Relaxed surfaces of LaPdGe (P63/mmc)

Miller indices refer to the conventional cell with roughly a = 4.4 Å, c = 8.1 Å. A slab's termination, or an adsorbate's site, needn't be the most stable one. Unless it was free, the lattice is the bulk crystal's, which may come from another functional.

A (0001) slab with La beyond the crystal's formula (Ge3La4Pd3), relaxed in r2SCAN:
10
Lattice="4.341 0 0 -2.1705 3.7595 0 0 0 28.4099" pbc="T T F"
La 0 0 8.275
Ge 2.171 1.253 9.908
Pd 0 2.506 10.177
La 0 0 12.168
Pd 2.171 1.253 14.205
Ge 0 2.506 14.205
La 0 0 16.242
Pd 0 2.506 18.233
Ge 2.171 1.253 18.502
La 0 0 20.135

A (0001) slab with Pd2 beyond the crystal's formula (Ge6La6Pd8), relaxed in r2SCAN:
20
Lattice="4.341 0 0 0 7.5189 0 0 0 28.4099" pbc="T T F"
La 2.171 4.129 8.24
Pd 0 7.457 9.109
Ge 2.171 1.192 9.45
Pd 0 2.623 9.5
Ge 0 5.038 10.216
Pd 2.171 6.244 10.194
La 2.171 3.635 12.175
La 0 7.45 12.19
Pd 2.171 1.161 14.205
Ge 0 2.438 14.205
Pd 0 4.925 14.205
Ge 2.171 6.168 14.205
La 2.171 3.635 16.235
La 0 7.45 16.22
Ge 0 5.038 18.194
Pd 2.171 6.244 18.216
Pd 0 2.623 18.91
Ge 2.171 1.192 18.96
Pd 0 7.457 19.301
La 2.171 4.129 20.17

A (0001) slab with Ge2 beyond the crystal's formula (Ge8La6Pd6), relaxed in r2SCAN:
20
Lattice="4.341 0 0 0 7.5189 0 0 0 28.4099" pbc="T T F"
La 2.171 3.909 8.183
Ge 0 7.499 8.567
Pd 0 2.488 9.524
Pd 2.171 6.29 9.717
Ge 2.171 1.266 10.054
Ge 0 4.985 10.185
La 2.171 3.74 12.146
La 0 7.482 12.149
Pd 2.171 1.226 14.205
Ge 0 2.479 14.205
Pd 0 4.976 14.205
Ge 2.171 6.233 14.205
La 2.171 3.74 16.264
La 0 7.482 16.26
Ge 0 4.985 18.225
Ge 2.171 1.266 18.356
Pd 2.171 6.29 18.693
Pd 0 2.488 18.886
Ge 0 7.499 19.843
La 2.171 3.909 20.227
